Relaxed structures from a DFT study of interstitial Cu at the threading mixed (a+c) dislocation in GaN (P63mc)

They can include metastable forms and reference structures, such as a clean host or a free molecule. Learned potentials proposed many of the starting structures, and made any amorphous part.

The defect in the dipole's cell (CuGa336N336, charge -1), relaxed in r2SCAN:
673
Lattice="19.2073 -19.3712 2.4399 18.9034 19.3712 -3.2153 0 0 10.3674" pbc="T T T"
N 13.875 11.919 -2.021
N 21.736 9.211 -1.759
N 17.04 11.955 -1.778
N 23.371 11.992 -1.77
N 20.225 11.97 -1.711
N 15.755 14.794 -1.683
N 18.858 14.75 -1.589
N 21.988 14.758 -1.597
Ga 28.049 7.449 -1.524
Ga 13.749 10.075 -1.461
Ga 26.466 10.162 -1.371
N 20.669 17.539 -1.385
N 17.502 17.567 -1.372
Ga 15.324 7.255 -1.335
Ga 26.616 4.723 -1.163
Ga 24.921 7.426 -1.211
Ga 16.94 10.089 -1.209
Ga 23.321 10.157 -1.165
Ga 15.441 12.92 -1.195
Ga 24.965 12.917 -1.167
Ga 18.565 7.336 -1.116
Ga 21.766 7.387 -1.081
Ga 20.146 10.123 -1.112
Ga 18.64 12.887 -1.059
Ga 21.816 12.905 -1.051
Ga 23.495 4.66 -0.966
Ga 28.575 2.091 -0.864
Ga 20.326 4.611 -0.922
Ga 17.31 15.683 -0.904
Ga 20.442 15.672 -0.882
Ga 25.404 1.951 -0.763
Ga 22.261 1.876 -0.677
Ga 19.117 18.453 -0.664
Ga 35.339 0.956 -0.606
Ga 32.194 1.228 -0.635
Ga 19.112 1.826 -0.645
N 32.572 4.775 -0.388
N 7.087 4.652 -0.262
Ga 12.84 0.542 -0.124
Ga 34.165 3.762 -0.121
N 10.361 4.582 -0.087
Ga 9.882 0.848 0.046
N 8.87 7.408 -0.04
Ga 3.58 0.924 0.079
Ga 6.74 0.92 0.061
N 10.543 10.214 0.148
N 29.554 4.804 0.236
Ga 16.767 -3.8 0.299
Ga 5.452 3.705 0.281
N 12.131 7.314 0.268
Ga 8.659 3.674 0.352
N 13.74 4.394 0.443
N 27.986 7.475 0.416
Ga 7.216 6.483 0.469
N 13.777 10.106 0.514
Ga 11.93 3.579 0.582
N 15.35 7.248 0.636
N 26.419 10.186 0.573
N 12.201 -4.774 0.725
N 32.08 -4.688 0.662
Ga 31.185 4.076 0.691
Ga 10.431 6.421 0.673
N 24.896 7.423 0.734
Ga 15.394 -6.593 0.822
N 26.587 4.7 0.778
N 18.577 7.319 0.846
N 16.952 10.095 0.757
N 20.14 10.128 0.845
N 23.296 10.168 0.785
N 15.441 12.935 0.78
N 24.918 12.95 0.781
N 10.652 -7.439 0.883
N 17.12 4.492 0.933
Ga 29.611 6.605 0.865
N 21.763 7.377 0.872
Ga 12.098 9.199 0.933
N 18.626 12.909 0.901
N 21.786 12.929 0.902
Ga 31.504 -6.477 0.967
N 20.346 4.581 1.037
N 23.501 4.638 0.984
N 33.53 -1.701 1.066
N 28.626 2.018 1.088
Ga 13.682 6.283 1.062
Ga 28.029 9.273 1.054
N 17.263 15.722 1.057
N 20.397 15.709 1.072
N 7.57 -7.388 1.243
Ga 13.841 -4.059 1.182
N 25.43 1.915 1.193
Ga 13.795 11.952 1.245
Ga 12.282 -6.586 1.332
N 9.239 -4.667 1.275
N 30.278 -0.527 1.332
N 32.239 1.297 1.308
N 15.984 1.646 1.343
N 19.134 1.782 1.312
N 22.285 1.846 1.279
Ga 26.508 6.537 1.293
Ga 15.32 9.13 1.261
Ga 24.895 9.25 1.343
N 19.08 18.495 1.291
N 35.37 1.016 1.354
Ga 28.193 3.845 1.361
Ga 16.967 6.381 1.43
Ga 18.542 9.183 1.447
Ga 16.998 11.954 1.438
Ga 10.703 -9.243 1.494
N 6.193 -4.607 1.516
Ga 33.444 -3.607 1.46
N 24.15 -0.9 1.537
N 27.226 -0.752 1.459
Ga 23.374 6.487 1.509
Ga 21.738 9.222 1.474
Ga 20.201 11.967 1.518
Ga 23.37 11.99 1.465
Cu 30.649 -3.937 1.555
N 28.963 -3.359 1.634
N 11.198 -1.983 1.566
N 21.018 -0.956 1.612
Ga 15.567 3.52 1.576
Ga 25.115 3.761 1.638
Ga 20.198 6.445 1.555
Ga 18.802 14.735 1.648
Ga 21.958 14.745 1.639
Ga 15.639 14.765 1.589
N 8.069 -1.845 1.699
N 14.74 -1.364 1.694
N 17.861 -1.052 1.699
Ga 18.792 3.651 1.734
Ga 21.979 3.705 1.741
Ga 9.179 -6.505 1.785
N 26.059 -3.648 1.831
N 4.921 -1.827 1.789
Ga 35.167 -0.867 1.799
N 12.818 0.575 1.805
N 34.142 3.846 1.814
Ga 20.638 17.516 1.845
Ga 10.839 -3.822 1.854
N 22.935 -3.701 1.869
Ga 32.096 -0.65 1.865
Ga 27.087 1.1 1.896
Ga 17.473 17.533 1.853
N 19.819 -3.747 1.98
N 3.61 0.949 2.034
N 6.766 0.947 2.015
N 9.896 0.889 1.997
Ga 20.767 0.917 2.039
Ga 23.92 0.968 1.975
Ga 30.345 1.439 1.952
N 23.075 -14.721 2.137
N 24.793 -6.462 2.109
Ga 28.881 -1.553 2.117
Ga 17.638 0.835 2.085
Ga 33.844 1.986 2.126
N 19.903 -14.727 2.202
N 23.263 -9.23 2.241
N 21.601 -6.492 2.15
N 28.058 -6.391 2.249
N 16.742 -3.882 2.234
Ga 7.789 -3.704 2.15
Ga 25.784 -1.766 2.24
Ga 14.639 0.582 2.244
N 5.478 3.728 2.239
N 21.63 -11.984 2.269
N 24.832 -11.963 2.257
N 20.086 -9.255 2.343
N 26.491 -9.192 2.311
N 18.459 -6.544 2.349
Ga 4.674 -3.687 2.285
Ga 22.648 -1.831 2.311
N 8.69 3.709 2.315
N 16.782 -14.671 2.387
N 18.473 -11.979 2.429
Ga 19.508 -1.882 2.403
Ga 12.867 -1.393 2.404
Ga 9.71 -0.996 2.397
N 7.24 6.501 2.429
Ga 16.363 -2.037 2.518
Ga 3.374 -0.917 2.523
Ga 6.537 -0.922 2.474
N 11.959 3.605 2.538
N 31.068 3.765 2.504
Ga 19.618 -18.454 2.557
N 16.935 -9.265 2.608
Ga 21.429 -4.626 2.64
Ga 24.557 -4.582 2.568
Ga 27.736 -4.478 2.561
N 10.466 6.44 2.639
Ga 21.482 -15.683 2.74
N 15.338 -11.944 2.745
Ga 11.558 1.709 2.727
Ga 8.388 1.829 2.744
Ga 5.222 1.86 2.734
Ga 18.338 -15.687 2.849
Ga 23.224 -7.372 2.804
Ga 26.443 -7.307 2.849
N 15.335 -6.565 2.761
Ga 18.355 -4.69 2.831
Ga 2.056 1.849 2.759
N 29.55 6.542 2.802
Ga 20.064 -12.925 2.943
Ga 23.228 -12.902 2.858
Ga 21.694 -10.156 2.926
Ga 24.878 -10.114 2.903
Ga 20.075 -7.417 2.925
N 31.465 -6.446 2.932
Ga 32.676 4.673 2.858
N 12.127 9.202 2.906
N 13.791 -9.245 3.004
N 13.72 -3.777 3
Ga 7.105 4.628 2.96
N 13.738 6.297 3.04
N 27.98 9.244 2.994
Ga 18.549 -10.173 3.109
Ga 28.093 -10.094 3.056
Ga 10.361 4.544 3.126
Ga 16.938 -12.9 3.175
N 12.211 -11.898 3.188
Ga 16.961 -7.449 3.221
Ga 29.714 -7.265 3.212
N 26.453 6.495 3.236
Ga 8.856 7.402 3.177
N 15.343 9.145 3.229
N 13.786 12.015 3.206
N 12.219 -6.527 3.271
Ga 15.304 -4.728 3.319
N 28.096 3.752 3.299
N 24.867 9.234 3.289
Ga 15.415 -10.154 3.44
N 10.646 -9.207 3.435
N 33.382 -3.54 3.395
N 16.992 6.369 3.394
N 18.555 9.182 3.407
N 21.732 9.213 3.426
Ga 10.502 10.229 3.362
N 17.013 11.973 3.403
N 23.366 11.993 3.414
N 15.53 3.521 3.523
Ga 29.7 4.743 3.481
N 20.189 6.424 3.511
N 23.342 6.457 3.457
Ga 12.083 7.307 3.476
N 20.212 11.977 3.474
N 15.582 14.816 3.543
Ga 13.835 -12.813 3.586
N 25.055 3.706 3.583
N 18.798 14.759 3.604
N 21.967 14.761 3.591
Ga 13.84 -7.452 3.664
N 9.118 -6.462 3.728
Ga 31.78 -4.6 3.688
N 18.758 3.62 3.692
N 21.934 3.664 3.694
Ga 13.764 4.422 3.674
Ga 28.049 7.448 3.66
Ga 13.715 10.131 3.733
N 10.74 -3.736 3.789
N 35.143 -0.824 3.755
N 32.095 -0.63 3.805
Ga 15.313 7.275 3.849
Ga 26.465 10.162 3.813
N 20.657 17.538 3.8
N 17.479 17.565 3.81
Ga 12.272 -10.114 3.862
N 23.863 0.917 3.93
N 27.041 1.027 3.852
N 30.281 1.33 3.889
Ga 12.352 -4.729 3.972
N 17.592 0.792 4.035
N 20.716 0.867 3.991
Ga 26.618 4.72 4.02
Ga 24.921 7.426 3.972
Ga 16.928 10.102 3.976
Ga 23.319 10.157 4.019
Ga 15.404 12.925 4.003
Ga 24.961 12.916 4.018
Ga 10.718 -7.42 4.128
N 7.721 -3.653 4.095
N 28.88 -1.679 4.084
N 33.842 2.065 4.076
Ga 17.08 4.549 4.147
Ga 18.561 7.341 4.068
Ga 21.765 7.388 4.103
Ga 20.141 10.127 4.072
Ga 18.621 12.891 4.129
Ga 21.809 12.906 4.134
N 4.62 -3.645 4.236
N 25.747 -1.823 4.195
N 14.601 0.552 4.176
Ga 23.497 4.657 4.218
N 22.597 -1.885 4.265
Ga 33.508 -1.758 4.309
N 12.813 -1.321 4.339
Ga 28.585 2.085 4.322
Ga 20.326 4.612 4.262
Ga 17.217 15.687 4.28
Ga 20.409 15.672 4.303
N 19.455 -1.939 4.356
N 6.48 -0.875 4.429
N 9.651 -0.943 4.356
Ga 25.414 1.94 4.422
N 19.648 -18.42 4.513
Ga 7.595 -7.388 4.485
Ga 9.268 -4.692 4.52
N 24.53 -4.63 4.522
N 27.749 -4.559 4.519
N 16.36 -2.118 4.466
N 3.326 -0.875 4.477
Ga 32.199 1.219 4.546
Ga 19.113 1.827 4.538
Ga 22.265 1.875 4.507
Ga 19.101 18.447 4.521
N 21.375 -4.673 4.589
Ga 30.293 -0.539 4.586
Ga 35.347 0.959 4.582
Ga 15.966 1.722 4.566
N 21.502 -15.659 4.694
Ga 27.254 -0.749 4.699
N 11.496 1.793 4.684
N 2.011 1.89 4.713
N 5.18 1.9 4.689
N 8.35 1.877 4.7
N 18.348 -15.651 4.798
N 23.237 -12.887 4.813
N 23.194 -7.393 4.759
N 26.433 -7.335 4.816
N 18.273 -4.751 4.774
Ga 6.183 -4.622 4.754
Ga 11.147 -2.071 4.801
Ga 21.006 -0.919 4.841
Ga 24.148 -0.871 4.772
N 32.571 4.774 4.795
N 20.057 -12.908 4.892
N 21.677 -10.156 4.877
N 24.881 -10.115 4.861
N 20.024 -7.44 4.872
Ga 8.038 -1.878 4.927
Ga 14.715 -1.282 4.933
Ga 17.847 -0.991 4.922
N 7.088 4.654 4.922
N 28.12 -10.094 5.024
Ga 4.891 -1.848 5.018
N 16.91 -12.876 5.117
N 18.512 -10.174 5.053
Ga 22.933 -3.671 5.101
Ga 26.079 -3.615 5.058
Ga 29.113 -3.363 5.132
Ga 12.841 0.543 5.059
Ga 34.164 3.76 5.062
N 10.362 4.585 5.097
N 8.871 7.414 5.145
N 16.889 -7.482 5.163
N 29.739 -7.257 5.182
Ga 19.814 -3.709 5.215
Ga 9.883 0.848 5.23
Ga 6.741 0.92 5.245
Ga 18.1 -17.515 5.267
Ga 24.778 -6.427 5.337
N 15.182 -4.821 5.254
Ga 3.582 0.925 5.263
N 10.545 10.232 5.337
Ga 19.955 -14.761 5.436
Ga 23.111 -14.746 5.366
N 15.358 -10.17 5.38
Ga 21.602 -6.464 5.382
N 29.555 4.805 5.418
N 13.769 -12.851 5.525
Ga 21.66 -11.993 5.502
Ga 24.841 -11.966 5.482
Ga 23.27 -9.214 5.471
Ga 26.475 -9.174 5.532
Ga 28.02 -6.364 5.476
Ga 16.767 -3.8 5.483
Ga 5.453 3.706 5.465
Ga 8.66 3.675 5.536
N 12.13 7.322 5.451
Ga 16.855 -14.725 5.627
Ga 20.113 -9.245 5.58
N 13.763 -7.487 5.604
Ga 18.481 -6.516 5.59
N 31.596 -4.464 5.551
N 13.739 4.398 5.626
N 27.986 7.475 5.599
Ga 18.525 -11.998 5.667
Ga 7.218 6.486 5.652
N 13.759 10.142 5.696
N 12.209 -10.142 5.801
Ga 11.931 3.581 5.766
N 15.344 7.262 5.818
N 26.418 10.186 5.757
Ga 16.983 -9.276 5.85
N 12.2 -4.774 5.909
Ga 31.186 4.076 5.877
Ga 10.432 6.425 5.856
N 24.895 7.425 5.917
N 16.946 10.106 5.939
Ga 15.404 -11.983 5.987
Ga 15.393 -6.593 6.006
N 26.585 4.704 5.961
Ga 29.612 6.605 6.048
N 18.574 7.323 6.029
N 20.137 10.131 6.028
N 23.294 10.169 5.969
N 15.432 12.948 5.966
N 24.916 12.95 5.965
N 10.65 -7.44 6.067
Ga 31.361 -6.276 6.125
N 17.117 4.497 6.115
N 21.762 7.379 6.056
Ga 12.098 9.21 6.116
N 18.616 12.911 6.087
N 21.782 12.93 6.086
Ga 13.848 -9.277 6.248
N 20.345 4.583 6.22
N 23.499 4.64 6.167
Ga 13.681 6.289 6.245
Ga 28.029 9.274 6.238
N 17.212 15.727 6.23
N 33.487 -1.709 6.265
N 28.623 2.027 6.271
N 20.378 15.709 6.254
Ga 12.279 -11.94 6.431
N 7.567 -7.388 6.427
Ga 13.84 -4.06 6.366
N 25.429 1.918 6.375
Ga 15.309 9.151 6.438
Ga 13.749 12.027 6.378
Ga 12.281 -6.586 6.516
N 9.236 -4.667 6.459
N 30.268 -0.509 6.509
N 35.36 1.008 6.541
N 32.232 1.316 6.486
N 15.983 1.647 6.526
N 19.133 1.784 6.495
N 22.285 1.847 6.462
Ga 28.191 3.851 6.544
Ga 26.507 6.54 6.476
Ga 24.893 9.251 6.527
N 19.069 18.493 6.474
Ga 33.122 -3.618 6.591
N 27.231 -0.748 6.63
Ga 16.964 6.388 6.611
Ga 18.536 9.188 6.63
Ga 16.984 11.965 6.626
Ga 23.367 11.991 6.648
Ga 10.702 -9.244 6.678
N 6.185 -4.607 6.701
N 24.153 -0.898 6.722
Ga 20.196 6.448 6.738
Ga 23.372 6.489 6.692
Ga 21.736 9.224 6.657
Ga 20.196 11.971 6.702
Ga 15.542 14.79 6.724
N 11.197 -1.984 6.75
N 21.019 -0.955 6.795
Ga 15.568 3.522 6.76
Ga 25.114 3.763 6.82
Ga 18.768 14.742 6.821
Ga 21.946 14.747 6.819
N 8.067 -1.846 6.883
N 14.74 -1.363 6.878
N 17.861 -1.051 6.882
Ga 18.791 3.653 6.917
Ga 21.978 3.706 6.924
Ga 9.177 -6.505 6.969
Ga 10.837 -3.822 7.038
N 26.053 -3.647 7.001
N 29.068 -3.373 6.957
N 4.916 -1.827 6.973
Ga 35.14 -0.882 6.985
N 12.818 0.574 6.989
N 34.142 3.848 6.997
Ga 17.455 17.53 7.033
Ga 20.629 17.516 7.026
N 22.935 -3.702 7.052
Ga 32.078 -0.628 7.052
Ga 27.085 1.099 7.076
Ga 30.336 1.447 7.137
N 18.057 -17.464 7.221
N 19.819 -3.746 7.164
N 3.607 0.947 7.218
N 6.764 0.946 7.199
N 9.895 0.888 7.181
Ga 20.767 0.917 7.222
Ga 23.92 0.97 7.158
N 23.076 -14.72 7.321
N 21.6 -6.492 7.334
N 24.792 -6.461 7.296
Ga 7.784 -3.705 7.334
Ga 28.894 -1.556 7.32
Ga 17.638 0.836 7.269
Ga 33.84 1.99 7.309
N 19.904 -14.726 7.386
N 24.832 -11.962 7.441
N 23.263 -9.23 7.425
N 28.052 -6.398 7.437
N 16.742 -3.882 7.418
Ga 25.794 -1.765 7.42
Ga 14.639 0.582 7.428
N 5.478 3.727 7.423
N 21.63 -11.984 7.453
N 20.086 -9.255 7.527
N 26.489 -9.19 7.495
N 18.459 -6.544 7.533
Ga 4.662 -3.687 7.47
Ga 22.649 -1.831 7.494
N 8.689 3.707 7.498
N 16.782 -14.672 7.57
N 18.473 -11.979 7.612
Ga 19.508 -1.881 7.586
Ga 12.867 -1.393 7.588
Ga 9.708 -0.997 7.58
N 7.24 6.5 7.613
Ga 19.622 -18.453 7.742
Ga 27.75 -4.477 7.726
Ga 16.363 -2.037 7.701
Ga 3.366 -0.919 7.707
Ga 6.533 -0.924 7.658
N 11.959 3.602 7.722
N 31.067 3.774 7.69
N 16.935 -9.265 7.792
Ga 21.43 -4.626 7.824
Ga 24.56 -4.58 7.757
N 10.466 6.436 7.822
Ga 21.483 -15.682 7.924
N 15.338 -11.945 7.929
N 15.335 -6.565 7.944
Ga 11.558 1.707 7.91
Ga 2.052 1.847 7.943
Ga 8.387 1.827 7.928
Ga 5.22 1.859 7.918
Ga 18.34 -15.686 8.033
Ga 23.228 -12.901 8.042
Ga 23.223 -7.371 7.989
Ga 26.445 -7.305 8.041
Ga 18.355 -4.69 8.015
Ga 32.677 4.676 8.042
N 29.55 6.546 7.985
Ga 20.064 -12.924 8.127
Ga 21.694 -10.155 8.11
Ga 24.879 -10.113 8.087
Ga 20.075 -7.417 8.109
N 31.426 -6.278 8.108
Ga 7.105 4.628 8.143
N 12.134 9.188 8.091
Ga 28.097 -10.084 8.238
N 13.79 -9.245 8.187
N 13.719 -3.777 8.183
N 13.74 6.289 8.224
N 27.981 9.246 8.178
Ga 18.549 -10.173 8.292
Ga 10.361 4.54 8.309
Ga 16.938 -12.901 8.359
N 12.211 -11.898 8.371
Ga 16.961 -7.449 8.405
Ga 29.74 -7.225 8.385
N 26.453 6.497 8.419
Ga 8.857 7.4 8.359
N 15.37 9.112 8.407
N 12.218 -6.527 8.455
Ga 15.304 -4.728 8.502
N 28.094 3.76 8.482
N 24.868 9.234 8.472
Ga 10.505 10.218 8.54
Ga 15.415 -10.154 8.623
N 10.646 -9.207 8.618
N 33.186 -3.558 8.572
N 17 6.358 8.576
N 23.342 6.458 8.641
N 18.564 9.174 8.589
N 15.531 3.518 8.708
Ga 29.7 4.747 8.665
N 20.192 6.421 8.694
Ga 12.084 7.296 8.659
Ga 13.835 -12.814 8.769
Ga 13.84 -7.452 8.848
N 25.051 3.713 8.765
N 9.117 -6.462 8.912
N 35.123 -0.831 8.938
N 18.76 3.617 8.875
N 21.933 3.665 8.877
Ga 13.763 4.415 8.857
Ga 12.272 -10.114 9.045
N 10.739 -3.737 8.973
N 32.076 -0.608 8.993
N 27.021 1.049 9.033
N 23.857 0.921 9.114
N 30.279 1.355 9.079
Ga 12.352 -4.729 9.155
Ga 31.465 -4.387 9.164
N 17.591 0.791 9.218
N 20.713 0.867 9.175
Ga 10.718 -7.42 9.312
N 7.719 -3.654 9.279
N 28.817 -1.576 9.254
N 33.839 2.069 9.261
Ga 17.083 4.543 9.331
N 4.613 -3.646 9.419
N 22.589 -1.884 9.447
N 25.731 -1.817 9.378
N 14.6 0.551 9.36
N 19.452 -1.939 9.54
Ga 33.471 -1.766 9.468
N 12.812 -1.322 9.522
N 9.65 -0.944 9.539
N 16.358 -2.118 9.65
N 6.478 -0.876 9.613
N 19.642 -18.424 9.698
Ga 7.593 -7.387 9.669
Ga 9.267 -4.692 9.704
N 24.52 -4.624 9.711
N 27.683 -4.552 9.684
N 3.321 -0.876 9.661
Ga 15.965 1.721 9.75
N 21.371 -4.673 9.772
Ga 30.273 -0.519 9.771
N 21.501 -15.661 9.878
N 23.197 -7.393 9.943
Ga 6.179 -4.621 9.937
Ga 29.225 -3.394 9.923
Ga 27.223 -0.725 9.883
N 11.495 1.792 9.867
N 2.008 1.889 9.896
N 5.178 1.899 9.872
N 8.349 1.876 9.884
N 18.346 -15.654 9.983
N 23.237 -12.887 9.997
N 24.883 -10.115 10.046
N 26.446 -7.333 10.007
N 18.271 -4.751 9.958
Ga 11.146 -2.072 9.985
Ga 21.002 -0.918 10.024
Ga 24.138 -0.869 9.951
N 20.057 -12.909 10.076
N 21.678 -10.156 10.061
N 20.025 -7.44 10.056
Ga 8.036 -1.879 10.11
Ga 14.714 -1.283 10.116
Ga 17.845 -0.991 10.106
N 18.513 -10.174 10.237
N 28.123 -10.095 10.206
Ga 26.082 -3.611 10.241
Ga 4.887 -1.849 10.201
N 16.911 -12.876 10.3
N 16.889 -7.482 10.347
Ga 22.928 -3.67 10.283
N 29.782 -7.258 10.372
N 15.182 -4.821 10.438
Ga 19.812 -3.709 10.399
Ga 18.094 -17.52 10.45
Ga 23.11 -14.746 10.55
Ga 24.784 -6.422 10.516
Ga 19.954 -14.763 10.62
N 15.359 -10.169 10.564
Ga 21.604 -6.464 10.565
Ga 28.038 -6.333 10.645
N 13.77 -12.848 10.708
Ga 21.66 -11.993 10.685
Ga 24.842 -11.966 10.666
Ga 23.272 -9.213 10.654
Ga 26.479 -9.171 10.715
Ga 16.855 -14.724 10.81
Ga 20.114 -9.245 10.764
N 13.764 -7.487 10.787
Ga 18.482 -6.516 10.774
Ga 18.525 -11.998 10.851
N 12.209 -10.141 10.984
Ga 16.984 -9.276 11.034
Ga 15.405 -11.982 11.171
Ga 13.849 -9.277 11.431
Ga 12.28 -11.939 11.614
N 18.052 -17.467 12.404
